Relaxed surfaces of SmNiP (P63/mmc)

Miller indices refer to the conventional cell with roughly a = 3.9 Å, c = 15.9 Å. A slab's termination, or an adsorbate's site, needn't be the most stable one. Unless it was free, the lattice is the bulk crystal's, which may come from another functional.

A (10-14) slab (16 Ni, 16 P and 16 Sm atoms), relaxed in r2SCAN:
48
Lattice="3.9162 0 0 0 20.941 0 0 0 24.0929" pbc="T T F"
P 1.958 14.275 7.908
Ni 1.958 3.736 7.956
P 0 9.099 7.96
Ni 0 19.434 7.964
Sm 0 16.391 8.137
Sm 1.958 0.767 8.245
Sm 1.958 11.261 8.215
Sm 0 6.137 8.326
P 1.958 18.712 8.44
P 0 3.102 8.533
Ni 1.958 8.264 8.616
Ni 0 13.495 8.571
Ni 0 1.615 10.223
Ni 1.958 17.333 10.218
P 0 12.065 10.334
P 1.958 6.839 10.384
Sm 0 19.561 10.709
Sm 1.958 3.875 10.789
Sm 1.958 14.317 10.78
Sm 0 9.094 10.852
P 1.958 0.891 11.145
P 0 16.568 11.101
Ni 0 6.091 11.209
Ni 1.958 11.306 11.178
P 0 4.67 12.948
Ni 0 15.197 12.915
Ni 1.958 20.411 12.884
P 1.958 9.934 12.991
Sm 1.958 17.408 13.241
Sm 0 1.687 13.304
Sm 0 12.185 13.313
Sm 1.958 6.941 13.384
P 0 19.663 13.709
P 1.958 14.438 13.759
Ni 1.958 3.946 13.87
Ni 0 9.169 13.874
Ni 1.958 13.008 15.522
Ni 0 18.239 15.477
P 1.958 2.459 15.56
P 0 7.79 15.653
Sm 0 4.794 15.848
Sm 1.958 20.366 15.767
Sm 0 15.242 15.878
Sm 1.958 10.112 15.956
Ni 0 1.826 16.137
Ni 1.958 7.069 16.129
P 1.958 17.404 16.132
P 0 12.227 16.185

A (11-28) slab (32 Ni, 32 P and 32 Sm atoms), relaxed in r2SCAN:
96
Lattice="6.783 0 0 0 22.3578 0 0 0 25.2624" pbc="T T F"
P 5.666 3.117 7.793
P 5.645 8.732 7.837
P 1.117 14.295 7.793
P 1.138 19.911 7.837
Sm 0.072 0.247 7.884
Sm 6.685 5.821 7.875
Sm 6.711 11.426 7.884
Sm 0.098 17 7.875
Ni 1.032 2.913 8.03
Ni 1.007 8.484 7.994
Ni 5.751 14.092 8.03
Ni 5.776 19.663 7.994
Ni 4.597 1.573 9.044
Ni 2.186 12.752 9.044
P 2.376 1.586 9.148
Sm 3.412 4.361 9.126
P 2.332 7.166 9.13
Ni 4.554 7.19 9.054
Sm 3.365 9.954 9.14
P 4.407 12.765 9.148
Sm 3.371 15.54 9.126
P 4.451 18.345 9.13
Ni 2.229 18.369 9.054
Sm 3.418 21.132 9.14
P 5.68 0.233 10.533
Ni 1.168 0.254 10.51
Ni 1.138 5.811 10.456
P 1.103 11.412 10.533
Ni 5.615 11.433 10.51
Ni 5.645 16.99 10.456
Sm 0.019 3.043 10.573
P 5.645 5.853 10.56
Sm 0 8.624 10.587
Sm 6.764 14.222 10.573
P 1.138 17.032 10.56
Sm 0 19.803 10.587
Sm 3.436 1.674 11.934
P 2.265 4.478 11.921
Ni 4.525 4.452 11.894
Sm 3.389 7.263 11.943
P 4.505 10.044 11.916
Ni 2.24 10.066 11.923
Sm 3.347 12.853 11.934
Ni 2.258 15.631 11.894
P 4.518 15.657 11.921
Sm 3.394 18.442 11.943
P 2.278 21.223 11.916
Ni 4.543 21.244 11.923
Sm 0.044 0.308 13.328
Ni 1.151 3.096 13.339
P 5.67 3.118 13.346
Sm 0.002 5.899 13.319
P 1.127 8.683 13.341
Sm 6.739 11.487 13.328
P 1.113 14.297 13.346
Ni 5.632 14.275 13.339
Sm 6.781 17.078 13.319
P 5.656 19.862 13.341
Ni 5.649 8.71 13.369
Ni 1.134 19.889 13.369
P 2.289 1.75 14.73
Sm 3.392 4.538 14.675
P 4.529 7.309 14.702
Sm 3.373 10.119 14.69
P 4.494 12.929 14.73
Sm 3.391 15.717 14.675
P 2.254 18.488 14.702
Sm 3.41 21.297 14.69
Ni 4.56 1.728 14.752
Ni 2.254 7.351 14.807
Ni 2.223 12.907 14.752
Ni 4.529 18.53 14.807
P 5.768 0.397 16.114
Sm 0.026 3.208 16.123
P 1.059 5.995 16.132
Sm 6.763 8.801 16.136
P 1.015 11.576 16.114
Sm 6.757 14.387 16.123
P 5.724 17.174 16.132
Sm 0.02 19.98 16.136
Ni 1.206 0.409 16.219
Ni 5.621 5.972 16.208
Ni 5.577 11.588 16.219
Ni 1.162 17.15 16.208
Ni 2.359 10.249 17.232
Ni 4.424 21.428 17.232
Ni 2.384 4.678 17.269
Ni 4.399 15.856 17.269
Sm 3.463 1.736 17.378
P 4.53 4.43 17.425
Sm 3.489 7.341 17.387
Sm 3.32 12.915 17.378
P 2.253 15.608 17.425
Sm 3.294 18.52 17.387
P 4.509 10.045 17.47
P 2.274 21.224 17.47

A (0001) slab (8 Ni, 8 P and 8 Sm atoms), relaxed in r2SCAN:
24
Lattice="3.9162 0 0 0 6.783 0 0 0 31.4127" pbc="T T F"
Sm 0 0.097 8.088
Ni 1.958 1.137 9.668
Ni 0 4.532 9.679
P 1.958 5.615 9.703
P 0 2.291 9.862
Sm 1.958 3.397 11.703
Sm 0 6.747 11.744
P 1.958 1.115 13.695
Ni 0 2.246 13.717
P 0 4.507 13.726
Ni 1.958 5.638 13.711
Sm 1.958 3.378 15.704
Sm 0 6.77 15.709
P 1.958 1.115 17.686
Ni 0 2.247 17.702
P 0 4.507 17.718
Ni 1.958 5.637 17.696
Sm 0 0.005 19.71
Sm 1.958 3.355 19.669
P 1.958 5.682 21.551
Ni 1.958 1.14 21.734
P 0 2.223 21.71
Ni 0 4.529 21.744
Sm 1.958 3.488 23.325

A (10-13) slab (16 Ni, 16 P and 16 Sm atoms), relaxed in r2SCAN with the first 18 atoms held:
48
Lattice="3.9162 0 0 1.9581 18.9212 0 0 0 26.4211" pbc="T T F"
Ni 3.916 16.361 11.322
Sm 1.958 18.636 11.432
P 1.958 2.014 11.557
P 1.958 11.17 12.034
Sm 3.916 13.45 12.147
P 1.958 15.73 12.26
P 3.916 5.965 12.737
Sm 1.958 8.264 12.862
Ni 3.916 10.539 12.972
Ni 1.958 0.775 13.449
Sm 3.916 3.078 13.577
Ni 1.958 5.38 13.704
Ni 1.958 14.537 14.181
Sm 3.916 16.812 14.291
P 3.916 0.19 14.417
P 3.916 9.346 14.893
Sm 1.958 11.626 15.006
P 3.916 13.906 15.12
Ni 1.958 4.432 8.011
Sm 3.916 6.655 7.986
Ni 1.958 8.728 8.094
P 3.916 3.734 8.575
Sm 1.958 1.483 8.687
Ni 1.958 18.114 8.731
P 3.916 13.096 9.317
Sm 1.958 15.188 9.315
P 3.916 17.492 9.345
P 1.958 7.773 10.001
Sm 3.916 10.185 9.955
Ni 1.958 12.36 10.072
Ni 3.916 2.589 10.532
Sm 1.958 4.89 10.726
Ni 3.916 7.191 10.818
P 1.958 4.135 15.534
Sm 3.916 6.428 15.707
Ni 1.958 8.709 15.885
Ni 1.958 17.826 16.33
Ni 3.916 3.585 16.482
Sm 1.958 1.148 16.635
Ni 3.916 12.702 17.064
Sm 1.958 14.94 17.138
P 3.916 17.119 17.119
P 1.958 7.514 17.803
Sm 3.916 9.875 17.842
P 1.958 11.998 17.838
P 3.916 2.48 18.388
Ni 3.916 6.935 18.449
Sm 1.958 4.49 18.478
